Relaxed structures from a DFT study of Co on Ga's site in GaN (P63mc)

They can include metastable forms and reference structures, such as a clean host or a free molecule. Learned potentials proposed many of the starting structures, and made any amorphous part.

A periodic cell (CoGa149N150, charge +1, net moment 5 μB), relaxed in DD-r2SCAN (18.4% exact exchange):
300
Lattice="15.8551 0 0 -7.9275 13.7309 0 0 0 15.4707" pbc="T T T"
Co -0.001 1.831 0.001
Ga 3.186 1.848 0.01
Ga 6.343 1.832 -0.001
Ga 9.51 1.832 -0.001
Ga 12.666 1.848 0.01
Ga -1.61 4.583 0.01
Ga 1.607 4.583 0.01
Ga 4.764 4.582 0
Ga 7.926 4.578 -0.001
Ga 11.089 4.582 0
Ga -3.175 7.325 -0.001
Ga -0.001 7.326 0.002
Ga 3.172 7.325 -0.001
Ga 6.341 7.323 -0.001
Ga 9.511 7.323 -0.001
Ga -4.758 10.067 -0.001
Ga -1.586 10.07 -0.001
Ga 1.583 10.07 -0.001
Ga 4.755 10.067 -0.001
Ga 7.926 10.06 0
Ga -6.35 12.793 0.01
Ga -3.17 12.815 0.002
Ga -0.001 12.815 -0.001
Ga 3.168 12.815 0.002
Ga 6.347 12.793 0.01
N -0.001 1.831 1.894
N 3.17 1.833 1.944
N 6.34 1.831 1.942
N 9.512 1.831 1.942
N 12.682 1.833 1.944
N -1.589 4.577 1.944
N 1.586 4.577 1.944
N 4.755 4.577 1.943
N 7.926 4.577 1.943
N 11.098 4.577 1.943
N -3.173 7.323 1.942
N -0.001 7.323 1.944
N 3.17 7.323 1.942
N 6.341 7.323 1.943
N 9.512 7.323 1.943
N -4.759 10.07 1.942
N -1.587 10.069 1.943
N 1.584 10.069 1.943
N 4.756 10.07 1.942
N 7.926 10.07 1.943
N -6.345 12.814 1.944
N -3.173 12.816 1.944
N -0.001 12.816 1.943
N 3.17 12.816 1.944
N 6.342 12.814 1.944
Ga 1.607 0.903 2.578
Ga 4.763 0.913 2.582
Ga 7.926 0.915 2.578
Ga 11.089 0.913 2.582
Ga 14.246 0.903 2.578
Ga -0.001 3.688 2.578
Ga 3.176 3.665 2.586
Ga 6.343 3.662 2.579
Ga 9.51 3.662 2.579
Ga 12.676 3.665 2.586
Ga -1.588 6.416 2.582
Ga 1.586 6.416 2.582
Ga 4.757 6.409 2.579
Ga 7.926 6.408 2.578
Ga 11.096 6.409 2.579
Ga -3.172 9.155 2.578
Ga -0.001 9.156 2.579
Ga 3.169 9.155 2.578
Ga 6.34 9.152 2.579
Ga 9.512 9.152 2.579
Ga -4.752 11.895 2.582
Ga -1.585 11.899 2.579
Ga 1.582 11.899 2.579
Ga 4.749 11.895 2.582
Ga 7.926 11.893 2.586
N 1.58 0.918 4.512
N 4.754 0.916 4.522
N 7.926 0.916 4.522
N 11.098 0.916 4.522
N 14.272 0.918 4.512
N -0.001 3.657 4.512
N 3.17 3.662 4.524
N 6.34 3.661 4.522
N 9.512 3.662 4.522
N 12.683 3.662 4.524
N -1.586 6.407 4.522
N 1.584 6.407 4.522
N 4.755 6.408 4.522
N 7.926 6.408 4.522
N 11.098 6.408 4.522
N -3.173 9.154 4.522
N -0.001 9.154 4.522
N 3.17 9.154 4.522
N 6.341 9.155 4.522
N 9.512 9.155 4.522
N -4.759 11.901 4.523
N -1.587 11.9 4.522
N 1.585 11.9 4.522
N 4.756 11.901 4.522
N 7.926 11.9 4.524
Ga -0.001 1.831 5.16
Ga 3.172 1.832 5.158
Ga 6.342 1.831 5.158
Ga 9.511 1.831 5.158
Ga 12.68 1.832 5.158
Ga -1.589 4.579 5.158
Ga 1.586 4.579 5.158
Ga 4.758 4.579 5.159
Ga 7.926 4.578 5.157
Ga 11.094 4.579 5.159
Ga -3.173 7.324 5.158
Ga -0.001 7.325 5.158
Ga 3.171 7.324 5.158
Ga 6.341 7.323 5.157
Ga 9.511 7.323 5.157
Ga -4.758 10.068 5.158
Ga -1.587 10.07 5.157
Ga 1.584 10.07 5.157
Ga 4.755 10.068 5.158
Ga 7.926 10.066 5.159
Ga -6.343 12.813 5.158
Ga -3.171 12.815 5.158
Ga -0.001 12.816 5.157
Ga 3.168 12.815 5.158
Ga 6.341 12.813 5.158
N -0.001 1.831 7.1
N 3.168 1.831 7.1
N 6.34 1.831 7.102
N 9.512 1.831 7.102
N 12.684 1.831 7.1
N -1.586 4.576 7.1
N 1.583 4.576 7.1
N 4.755 4.577 7.102
N 7.926 4.577 7.101
N 11.098 4.577 7.102
N -3.172 7.323 7.102
N -0.001 7.323 7.102
N 3.169 7.323 7.101
N 6.341 7.323 7.101
N 9.512 7.323 7.101
N -4.758 10.07 7.102
N -1.587 10.069 7.101
N 1.584 10.069 7.101
N 4.755 10.07 7.101
N 7.926 10.07 7.102
N -6.344 12.817 7.1
N -3.173 12.816 7.102
N -0.001 12.816 7.101
N 3.17 12.816 7.102
N 6.341 12.817 7.1
Ga 1.586 0.915 7.734
Ga 4.756 0.915 7.735
Ga 7.926 0.915 7.735
Ga 11.096 0.915 7.735
Ga 14.267 0.915 7.734
Ga -0.001 3.664 7.734
Ga 3.17 3.662 7.734
Ga 6.341 3.662 7.735
Ga 9.511 3.662 7.735
Ga 12.682 3.662 7.734
Ga -1.587 6.409 7.735
Ga 1.584 6.409 7.735
Ga 4.755 6.409 7.735
Ga 7.926 6.408 7.734
Ga 11.097 6.409 7.735
Ga -3.172 9.154 7.735
Ga -0.001 9.155 7.734
Ga 3.169 9.154 7.735
Ga 6.34 9.153 7.735
Ga 9.512 9.153 7.735
Ga -4.757 11.9 7.735
Ga -1.586 11.9 7.734
Ga 1.583 11.9 7.734
Ga 4.754 11.9 7.735
Ga 7.926 11.9 7.734
N 1.585 0.915 9.681
N 4.754 0.916 9.681
N 7.926 0.916 9.68
N 11.098 0.916 9.681
N 14.267 0.915 9.681
N -0.001 3.663 9.681
N 3.169 3.661 9.682
N 6.341 3.661 9.68
N 9.512 3.661 9.68
N 12.683 3.661 9.682
N -1.587 6.407 9.681
N 1.584 6.407 9.681
N 4.755 6.408 9.68
N 7.926 6.408 9.679
N 11.097 6.408 9.68
N -3.172 9.154 9.68
N -0.001 9.154 9.68
N 3.17 9.154 9.68
N 6.34 9.154 9.68
N 9.512 9.154 9.68
N -4.759 11.901 9.681
N -1.587 11.9 9.68
N 1.584 11.9 9.679
N 4.756 11.901 9.681
N 7.926 11.901 9.682
Ga -0.001 1.831 10.297
Ga 3.172 1.831 10.31
Ga 6.342 1.831 10.312
Ga 9.511 1.831 10.312
Ga 12.681 1.831 10.31
Ga -1.588 4.579 10.31
Ga 1.585 4.579 10.31
Ga 4.757 4.578 10.311
Ga 7.926 4.578 10.311
Ga 11.095 4.578 10.311
Ga -3.173 7.324 10.312
Ga -0.001 7.325 10.311
Ga 3.17 7.324 10.312
Ga 6.341 7.323 10.311
Ga 9.511 7.323 10.311
Ga -4.758 10.068 10.312
Ga -1.587 10.07 10.312
Ga 1.584 10.07 10.312
Ga 4.755 10.068 10.312
Ga 7.926 10.067 10.311
Ga -6.343 12.814 10.31
Ga -3.171 12.815 10.311
Ga -0.001 12.815 10.312
Ga 3.168 12.815 10.311
Ga 6.34 12.814 10.31
N -0.001 1.831 12.251
N 3.166 1.831 12.264
N 6.339 1.831 12.259
N 9.513 1.831 12.259
N 12.686 1.831 12.264
N -1.585 4.574 12.264
N 1.582 4.574 12.264
N 4.755 4.577 12.258
N 7.926 4.577 12.257
N 11.097 4.577 12.258
N -3.171 7.322 12.259
N -0.001 7.323 12.258
N 3.169 7.322 12.259
N 6.341 7.323 12.257
N 9.512 7.323 12.257
N -4.758 10.071 12.259
N -1.587 10.07 12.258
N 1.584 10.07 12.258
N 4.756 10.071 12.259
N 7.926 10.07 12.257
N -6.345 12.819 12.264
N -3.173 12.816 12.258
N -0.001 12.816 12.258
N 3.17 12.816 12.258
N 6.342 12.819 12.264
Ga 1.581 0.918 12.866
Ga 4.758 0.914 12.888
Ga 7.926 0.915 12.889
Ga 11.095 0.914 12.888
Ga 14.272 0.918 12.866
Ga -0.001 3.658 12.866
Ga 3.174 3.664 12.888
Ga 6.342 3.662 12.889
Ga 9.51 3.662 12.889
Ga 12.678 3.664 12.888
Ga -1.586 6.411 12.888
Ga 1.584 6.411 12.888
Ga 4.756 6.409 12.889
Ga 7.926 6.408 12.89
Ga 11.096 6.409 12.889
Ga -3.172 9.155 12.889
Ga -0.001 9.155 12.889
Ga 3.169 9.155 12.889
Ga 6.34 9.153 12.889
Ga 9.512 9.153 12.889
Ga -4.755 11.899 12.888
Ga -1.586 11.9 12.889
Ga 1.583 11.9 12.889
Ga 4.752 11.899 12.888
Ga 7.926 11.895 12.888
N 1.553 0.933 14.849
N 4.746 0.916 14.836
N 7.926 0.915 14.835
N 11.106 0.916 14.836
N 14.299 0.933 14.849
N -0.001 3.626 14.849
N 3.171 3.662 14.835
N 6.34 3.661 14.835
N 9.512 3.661 14.835
N 12.682 3.662 14.835
N -1.582 6.4 14.836
N 1.58 6.4 14.836
N 4.754 6.408 14.835
N 7.926 6.408 14.835
N 11.098 6.408 14.835
N -3.172 9.155 14.835
N -0.001 9.152 14.836
N 3.169 9.155 14.835
N 6.34 9.155 14.835
N 9.512 9.155 14.835
N -4.763 11.908 14.836
N -1.588 11.901 14.836
N 1.586 11.901 14.836
N 4.76 11.908 14.836
N 7.926 11.899 14.835

A periodic cell (CoGa149N150, net moment 4 μB), relaxed in DD-r2SCAN (18.4% exact exchange):
300
Lattice="15.8551 0 0 -7.9275 13.7309 0 0 0 15.4707" pbc="T T T"
Ga 6.34 1.83 -0.001
Ga 9.514 1.83 -0.001
Ga -1.591 4.581 0.005
Ga 1.59 4.581 0.005
Ga 4.756 4.575 -0.001
Ga 7.927 4.575 -0.001
Ga 11.098 4.575 -0.001
Ga -3.173 7.325 0
Ga -0.001 7.324 0
Ga 3.172 7.325 0
Ga 6.341 7.321 -0.001
Ga 9.512 7.321 -0.001
Ga -4.758 10.068 -0.001
Ga -1.586 10.07 -0.001
Ga 1.585 10.07 -0.001
Ga 4.756 10.068 -0.001
Ga 7.927 10.065 -0.001
Ga -6.346 12.81 0.001
Ga -3.174 12.815 -0.001
Ga -0.001 12.816 -0.001
Ga 3.173 12.815 -0.001
Ga 6.344 12.81 0.001
N -0.001 1.844 1.941
N 3.171 1.832 1.941
N 6.341 1.831 1.944
N 9.513 1.831 1.944
N 12.683 1.832 1.941
N -1.589 4.583 1.947
N 1.588 4.583 1.947
N 4.756 4.577 1.944
N 7.927 4.577 1.944
N 11.098 4.577 1.944
N -3.173 7.325 1.945
N -0.001 7.325 1.945
N 3.172 7.325 1.945
N 6.342 7.323 1.944
N 9.512 7.323 1.944
N -4.758 10.07 1.944
N -1.587 10.07 1.944
N 1.585 10.07 1.944
N 4.757 10.07 1.944
N 7.927 10.069 1.944
N -6.344 12.817 1.945
N -3.172 12.816 1.944
N -0.001 12.816 1.944
N 3.171 12.816 1.944
N 6.342 12.817 1.945
Ga 1.583 0.921 2.57
Ga 4.755 0.916 2.576
Ga 7.927 0.916 2.577
Ga 11.099 0.916 2.576
Ga 14.271 0.921 2.57
Ga -0.001 3.67 2.578
Ga 3.171 3.663 2.578
Ga 6.341 3.662 2.578
Ga 9.512 3.662 2.578
Ga 12.683 3.663 2.578
Ga -1.587 6.412 2.58
Ga 1.586 6.412 2.58
Ga 4.756 6.408 2.578
Ga 7.927 6.407 2.578
Ga 11.098 6.408 2.578
Ga -3.172 9.156 2.578
Ga -0.001 9.156 2.578
Ga 3.171 9.156 2.578
Ga 6.342 9.154 2.578
Ga 9.512 9.154 2.578
Ga -4.758 11.901 2.578
Ga -1.587 11.901 2.577
Ga 1.585 11.901 2.577
Ga 4.757 11.902 2.578
Ga 7.927 11.901 2.578
N 1.585 0.917 4.519
N 4.755 0.916 4.521
N 7.927 0.916 4.522
N 11.098 0.916 4.521
N 14.269 0.917 4.519
N -0.001 3.665 4.523
N 3.17 3.662 4.523
N 6.341 3.662 4.522
N 9.512 3.662 4.522
N 12.683 3.662 4.523
N -1.586 6.41 4.524
N 1.585 6.41 4.524
N 4.756 6.408 4.523
N 7.927 6.408 4.523
N 11.098 6.408 4.523
N -3.172 9.155 4.523
N -0.001 9.155 4.523
N 3.171 9.155 4.523
N 6.341 9.154 4.523
N 9.512 9.154 4.523
N -4.757 11.901 4.522
N -1.586 11.901 4.522
N 1.585 11.901 4.522
N 4.756 11.901 4.522
N 7.927 11.9 4.523
Ga -0.001 1.833 5.152
Ga 3.17 1.831 5.155
Ga 6.341 1.831 5.156
Ga 9.513 1.831 5.156
Ga 12.684 1.831 5.155
Ga -1.587 4.579 5.156
Ga 1.585 4.579 5.156
Ga 4.756 4.577 5.156
Ga 7.927 4.577 5.156
Ga 11.098 4.577 5.156
Ga -3.172 7.324 5.157
Ga -0.001 7.325 5.158
Ga 3.171 7.324 5.157
Ga 6.341 7.323 5.156
Ga 9.512 7.323 5.156
Ga -4.758 10.07 5.156
Ga -1.586 10.07 5.156
Ga 1.585 10.07 5.156
Ga 4.756 10.07 5.156
Ga 7.927 10.069 5.156
Ga -6.343 12.817 5.154
Ga -3.172 12.816 5.155
Ga -0.001 12.816 5.156
Ga 3.171 12.816 5.155
Ga 6.342 12.817 5.154
N -0.001 1.832 7.099
N 3.17 1.831 7.1
N 6.341 1.831 7.101
N 9.512 1.831 7.101
N 12.684 1.831 7.1
N -1.586 4.578 7.101
N 1.585 4.578 7.101
N 4.756 4.577 7.101
N 7.927 4.577 7.101
N 11.098 4.577 7.101
N -3.172 7.323 7.102
N -0.001 7.324 7.103
N 3.17 7.323 7.102
N 6.341 7.323 7.101
N 9.512 7.323 7.101
N -4.757 10.069 7.101
N -1.586 10.07 7.101
N 1.585 10.07 7.101
N 4.756 10.069 7.101
N 7.927 10.069 7.1
N -6.343 12.816 7.099
N -3.172 12.816 7.1
N -0.001 12.816 7.101
N 3.17 12.816 7.1
N 6.341 12.816 7.099
Ga 1.584 0.916 7.733
Ga 4.756 0.916 7.734
Ga 7.927 0.916 7.734
Ga 11.098 0.916 7.734
Ga 14.269 0.916 7.733
Ga -0.001 3.662 7.733
Ga 3.17 3.662 7.734
Ga 6.341 3.661 7.734
Ga 9.512 3.661 7.734
Ga 12.684 3.662 7.734
Ga -1.586 6.408 7.736
Ga 1.585 6.408 7.736
Ga 4.756 6.408 7.735
Ga 7.927 6.408 7.735
Ga 11.098 6.408 7.735
Ga -3.172 9.154 7.735
Ga -0.001 9.155 7.735
Ga 3.17 9.154 7.735
Ga 6.341 9.154 7.734
Ga 9.512 9.154 7.734
Ga -4.757 11.9 7.733
Ga -1.586 11.901 7.734
Ga 1.585 11.901 7.734
Ga 4.756 11.9 7.733
Ga 7.927 11.9 7.732
N 1.585 0.915 9.678
N 4.756 0.915 9.679
N 7.927 0.915 9.679
N 11.098 0.915 9.679
N 14.269 0.915 9.678
N -0.001 3.662 9.679
N 3.17 3.662 9.68
N 6.341 3.661 9.68
N 9.513 3.661 9.68
N 12.684 3.662 9.68
N -1.586 6.407 9.681
N 1.585 6.407 9.681
N 4.756 6.407 9.68
N 7.927 6.407 9.679
N 11.098 6.407 9.68
N -3.172 9.154 9.68
N -0.001 9.154 9.68
N 3.17 9.154 9.68
N 6.341 9.153 9.679
N 9.513 9.153 9.679
N -4.757 11.9 9.678
N -1.586 11.9 9.679
N 1.585 11.9 9.679
N 4.756 11.9 9.678
N 7.927 11.899 9.677
Ga -0.001 1.831 10.311
Ga 3.17 1.831 10.311
Ga 6.341 1.83 10.313
Ga 9.513 1.83 10.313
Ga 12.684 1.831 10.311
Ga -1.585 4.576 10.315
Ga 1.584 4.576 10.315
Ga 4.756 4.577 10.313
Ga 7.927 4.576 10.313
Ga 11.098 4.577 10.313
Ga -3.172 7.323 10.313
Ga -0.001 7.323 10.314
Ga 3.17 7.323 10.313
Ga 6.341 7.323 10.313
Ga 9.512 7.323 10.313
Ga -4.757 10.069 10.313
Ga -1.586 10.069 10.313
Ga 1.585 10.069 10.313
Ga 4.756 10.069 10.313
Ga 7.927 10.069 10.312
Ga -6.343 12.814 10.31
Ga -3.172 12.815 10.312
Ga -0.001 12.815 10.313
Ga 3.171 12.815 10.312
Ga 6.342 12.814 10.31
N -0.001 1.832 12.255
N 3.17 1.831 12.256
N 6.341 1.83 12.258
N 9.513 1.83 12.258
N 12.684 1.831 12.256
N -1.584 4.576 12.261
N 1.583 4.576 12.261
N 4.755 4.576 12.258
N 7.927 4.576 12.258
N 11.098 4.576 12.258
N -3.171 7.322 12.258
N -0.001 7.323 12.259
N 3.17 7.322 12.258
N 6.341 7.322 12.258
N 9.513 7.322 12.258
N -4.757 10.068 12.257
N -1.586 10.069 12.258
N 1.585 10.069 12.258
N 4.756 10.068 12.257
N 7.927 10.067 12.257
N -6.344 12.813 12.254
N -3.173 12.815 12.258
N -0.001 12.815 12.258
N 3.171 12.815 12.258
N 6.342 12.813 12.254
Ga 1.584 0.913 12.886
Ga 4.754 0.915 12.891
Ga 7.927 0.915 12.891
Ga 11.099 0.915 12.891
Ga 14.27 0.913 12.886
Ga -0.001 3.658 12.898
Ga 3.17 3.661 12.891
Ga 6.341 3.661 12.891
Ga 9.513 3.661 12.891
Ga 12.684 3.661 12.892
Ga -1.586 6.408 12.893
Ga 1.585 6.408 12.893
Ga 4.756 6.407 12.892
Ga 7.927 6.407 12.891
Ga 11.098 6.407 12.892
Ga -3.172 9.154 12.891
Ga -0.001 9.154 12.892
Ga 3.17 9.154 12.891
Ga 6.341 9.153 12.891
Ga 9.512 9.153 12.891
Ga -4.758 11.899 12.891
Ga -1.587 11.9 12.891
Ga 1.585 11.9 12.891
Ga 4.757 11.899 12.891
Ga 7.927 11.898 12.891
N 1.579 0.901 14.826
N 4.752 0.916 14.836
N 7.927 0.915 14.836
N 11.102 0.916 14.836
N 14.274 0.901 14.826
N 3.169 3.66 14.836
N 6.341 3.661 14.836
N 9.513 3.661 14.836
N 12.684 3.66 14.836
N -1.588 6.411 14.838
N 1.586 6.411 14.838
N 4.755 6.406 14.837
N 7.927 6.406 14.836
N 11.098 6.406 14.837
N -3.172 9.154 14.836
N -0.001 9.155 14.837
N 3.17 9.154 14.836
N 6.341 9.151 14.836
N 9.513 9.151 14.836
N -4.758 11.897 14.836
N -1.587 11.901 14.836
N 1.586 11.901 14.836
N 4.756 11.897 14.836
N 7.927 11.893 14.835
N -0.001 3.676 14.852
Co -0.001 1.838 15.457
Ga 3.162 1.83 15.469
Ga 12.692 1.83 15.469

A periodic cell (CoGa149N150, charge -1, net moment 3 μB), relaxed in DD-r2SCAN (18.4% exact exchange):
300
Lattice="15.8551 0 0 -7.9275 13.7309 0 0 0 15.4707" pbc="T T T"
Ga 6.342 1.831 0
Ga 9.51 1.831 0
Ga 4.75 4.574 -0.002
Ga 7.926 4.577 0
Ga 11.102 4.574 -0.002
Ga -3.173 7.324 0
Ga 3.171 7.324 0
Ga 6.341 7.323 0
Ga 9.511 7.323 0
Ga -4.757 10.068 0
Ga -1.587 10.069 -0.001
Ga 1.585 10.069 -0.001
Ga 4.755 10.068 0
Ga 7.926 10.075 -0.002
Ga -0.001 12.816 -0.001
N 3.174 1.83 1.945
N 6.343 1.831 1.947
N 9.51 1.831 1.946
N 12.679 1.83 1.945
N -1.588 4.581 1.945
N 1.586 4.581 1.945
N 4.756 4.578 1.945
N 7.926 4.578 1.946
N 11.096 4.578 1.945
N -3.174 7.325 1.947
N -0.001 7.324 1.944
N 3.171 7.325 1.947
N 6.341 7.323 1.946
N 9.511 7.323 1.946
N -4.757 10.067 1.947
N -1.587 10.069 1.945
N 1.584 10.069 1.945
N 4.755 10.067 1.947
N 7.926 10.068 1.945
N -6.341 12.812 1.945
N -3.171 12.815 1.944
N -0.001 12.816 1.945
N 3.169 12.815 1.944
N 6.338 12.812 1.945
N -0.001 1.831 2.022
Ga 1.572 0.923 2.572
Ga 4.751 0.917 2.574
Ga 7.926 0.916 2.578
Ga 11.101 0.917 2.574
Ga 14.281 0.923 2.572
Ga -0.001 3.647 2.572
Ga 3.164 3.659 2.572
Ga 6.339 3.662 2.577
Ga 9.513 3.662 2.577
Ga 12.688 3.659 2.572
Ga -1.586 6.404 2.574
Ga 1.584 6.404 2.574
Ga 4.754 6.407 2.577
Ga 7.926 6.408 2.578
Ga 11.098 6.407 2.577
Ga -3.173 9.154 2.578
Ga -0.001 9.153 2.576
Ga 3.17 9.154 2.578
Ga 6.341 9.155 2.577
Ga 9.511 9.155 2.577
Ga -4.761 11.903 2.574
Ga -1.588 11.901 2.576
Ga 1.586 11.901 2.576
Ga 4.759 11.903 2.574
Ga 7.926 11.907 2.572
N 1.593 0.91 4.533
N 4.758 0.915 4.523
N 7.926 0.915 4.524
N 11.094 0.915 4.523
N 14.259 0.91 4.533
N -0.001 3.672 4.533
N 3.171 3.662 4.522
N 6.341 3.662 4.523
N 9.511 3.662 4.523
N 12.682 3.662 4.522
N -1.588 6.411 4.523
N 1.585 6.411 4.523
N 4.756 6.408 4.523
N 7.926 6.408 4.524
N 11.097 6.408 4.523
N -3.172 9.154 4.524
N -0.001 9.155 4.523
N 3.169 9.154 4.524
N 6.341 9.153 4.523
N 9.512 9.153 4.523
N -4.756 11.898 4.523
N -1.586 11.9 4.523
N 1.584 11.9 4.523
N 4.753 11.898 4.523
N 7.926 11.899 4.522
Ga -0.001 1.831 5.138
Ga 3.169 1.83 5.154
Ga 6.34 1.831 5.155
Ga 9.512 1.831 5.155
Ga 12.683 1.83 5.154
Ga -1.586 4.577 5.154
Ga 1.583 4.577 5.154
Ga 4.753 4.576 5.154
Ga 7.926 4.577 5.156
Ga 11.099 4.576 5.154
Ga -3.172 7.323 5.155
Ga -0.001 7.323 5.154
Ga 3.169 7.323 5.155
Ga 6.34 7.324 5.156
Ga 9.512 7.323 5.156
Ga -4.758 10.07 5.155
Ga -1.587 10.07 5.155
Ga 1.584 10.07 5.155
Ga 4.755 10.07 5.155
Ga 7.926 10.071 5.154
Ga -6.343 12.817 5.154
Ga -3.173 12.816 5.154
Ga -0.001 12.815 5.155
Ga 3.17 12.816 5.154
Ga 6.34 12.817 5.154
N -0.001 1.831 7.093
N 3.172 1.832 7.101
N 6.342 1.831 7.101
N 9.511 1.831 7.101
N 12.68 1.832 7.101
N -1.589 4.579 7.101
N 1.586 4.579 7.101
N 4.757 4.578 7.1
N 7.926 4.577 7.101
N 11.096 4.578 7.1
N -3.173 7.324 7.101
N -0.001 7.324 7.1
N 3.17 7.324 7.101
N 6.341 7.323 7.101
N 9.511 7.323 7.101
N -4.758 10.069 7.101
N -1.587 10.07 7.101
N 1.584 10.07 7.101
N 4.755 10.069 7.101
N 7.926 10.068 7.1
N -6.343 12.813 7.101
N -3.171 12.815 7.1
N -0.001 12.815 7.101
N 3.169 12.815 7.1
N 6.34 12.813 7.101
Ga 1.582 0.917 7.729
Ga 4.755 0.916 7.734
Ga 7.926 0.916 7.735
Ga 11.098 0.916 7.734
Ga 14.27 0.917 7.729
Ga -0.001 3.659 7.729
Ga 3.17 3.662 7.733
Ga 6.34 3.662 7.735
Ga 9.512 3.662 7.735
Ga 12.683 3.662 7.733
Ga -1.587 6.407 7.734
Ga 1.584 6.408 7.734
Ga 4.755 6.408 7.735
Ga 7.926 6.408 7.735
Ga 11.097 6.407 7.735
Ga -3.173 9.154 7.735
Ga -0.001 9.153 7.735
Ga 3.17 9.154 7.735
Ga 6.341 9.155 7.735
Ga 9.511 9.155 7.735
Ga -4.758 11.901 7.734
Ga -1.587 11.901 7.735
Ga 1.585 11.901 7.735
Ga 4.755 11.901 7.734
Ga 7.926 11.9 7.733
N 1.584 0.916 9.673
N 4.757 0.915 9.677
N 7.926 0.915 9.679
N 11.096 0.915 9.677
N 14.268 0.916 9.673
N -0.001 3.662 9.673
N 3.171 3.663 9.675
N 6.341 3.662 9.679
N 9.512 3.662 9.679
N 12.681 3.663 9.675
N -1.587 6.41 9.677
N 1.584 6.41 9.677
N 4.755 6.408 9.679
N 7.926 6.408 9.68
N 11.097 6.408 9.679
N -3.172 9.154 9.679
N -0.001 9.154 9.68
N 3.17 9.154 9.679
N 6.341 9.154 9.679
N 9.512 9.154 9.679
N -4.756 11.899 9.677
N -1.587 11.9 9.68
N 1.584 11.9 9.68
N 4.754 11.899 9.677
N 7.926 11.898 9.675
Ga -0.001 1.831 10.32
Ga 3.168 1.831 10.311
Ga 6.34 1.831 10.315
Ga 9.513 1.831 10.315
Ga 12.684 1.831 10.311
Ga -1.586 4.576 10.312
Ga 1.584 4.576 10.311
Ga 4.753 4.576 10.315
Ga 7.926 4.576 10.315
Ga 11.099 4.576 10.315
Ga -3.171 7.323 10.315
Ga -0.001 7.322 10.315
Ga 3.169 7.323 10.315
Ga 6.34 7.324 10.315
Ga 9.512 7.324 10.315
Ga -4.758 10.071 10.315
Ga -1.587 10.069 10.315
Ga 1.584 10.069 10.315
Ga 4.755 10.071 10.315
Ga 7.926 10.071 10.315
Ga -6.344 12.817 10.311
Ga -3.174 12.816 10.315
Ga -0.001 12.816 10.315
Ga 3.171 12.816 10.315
Ga 6.342 12.817 10.311
N 3.174 1.834 12.247
N 12.678 1.834 12.247
N -1.592 4.58 12.247
N 1.589 4.58 12.247
N -6.344 12.81 12.247
N 6.341 12.81 12.247
N -0.001 1.831 12.256
N 6.342 1.831 12.257
N 9.511 1.831 12.257
N 4.757 4.578 12.258
N 7.926 4.577 12.258
N 11.096 4.578 12.258
N -3.173 7.324 12.257
N -0.001 7.323 12.258
N 3.171 7.324 12.257
N 6.341 7.323 12.258
N 9.512 7.323 12.258
N -4.758 10.068 12.257
N -1.587 10.069 12.259
N 1.584 10.07 12.259
N 4.755 10.068 12.257
N 7.926 10.068 12.258
N -3.173 12.816 12.258
N -0.001 12.816 12.259
N 3.17 12.816 12.258
Ga 1.586 0.914 12.907
Ga 4.751 0.918 12.896
Ga 7.926 0.917 12.894
Ga 11.101 0.918 12.896
Ga 14.266 0.914 12.907
Ga -0.001 3.664 12.907
Ga 3.166 3.659 12.893
Ga 6.34 3.661 12.893
Ga 9.513 3.661 12.893
Ga 12.687 3.659 12.893
Ga -1.587 6.403 12.896
Ga 1.585 6.403 12.896
Ga 4.754 6.407 12.893
Ga 7.926 6.408 12.893
Ga 11.098 6.407 12.893
Ga -3.173 9.154 12.894
Ga -0.001 9.152 12.894
Ga 3.171 9.154 12.894
Ga 6.341 9.155 12.893
Ga 9.511 9.155 12.893
Ga -4.762 11.902 12.896
Ga -1.589 11.901 12.894
Ga 1.586 11.901 12.894
Ga 4.76 11.902 12.896
Ga 7.926 11.905 12.893
N 1.648 0.879 14.811
N 4.771 0.917 14.837
N 7.926 0.916 14.837
N 11.081 0.917 14.837
N 14.204 0.879 14.811
N -0.001 3.735 14.811
N 3.173 3.663 14.836
N 6.342 3.664 14.838
N 9.51 3.664 14.838
N 12.68 3.663 14.836
N -1.596 6.421 14.837
N 1.593 6.421 14.837
N 4.758 6.409 14.838
N 7.926 6.408 14.837
N 11.095 6.408 14.838
N -3.173 9.154 14.837
N -0.001 9.156 14.838
N 3.17 9.154 14.837
N 6.341 9.152 14.838
N 9.511 9.152 14.838
N -4.751 11.886 14.837
N -1.585 11.899 14.838
N 1.583 11.899 14.838
N 4.748 11.886 14.837
N 7.926 11.897 14.836
Co -0.001 1.831 15.465
Ga 3.16 1.821 15.464
Ga 12.692 1.821 15.464
Ga -1.574 4.573 15.464
Ga 1.571 4.573 15.464
Ga -0.001 7.319 15.466
Ga -6.34 12.829 15.464
Ga -3.176 12.818 15.466
Ga 3.173 12.818 15.466
Ga 6.337 12.829 15.464
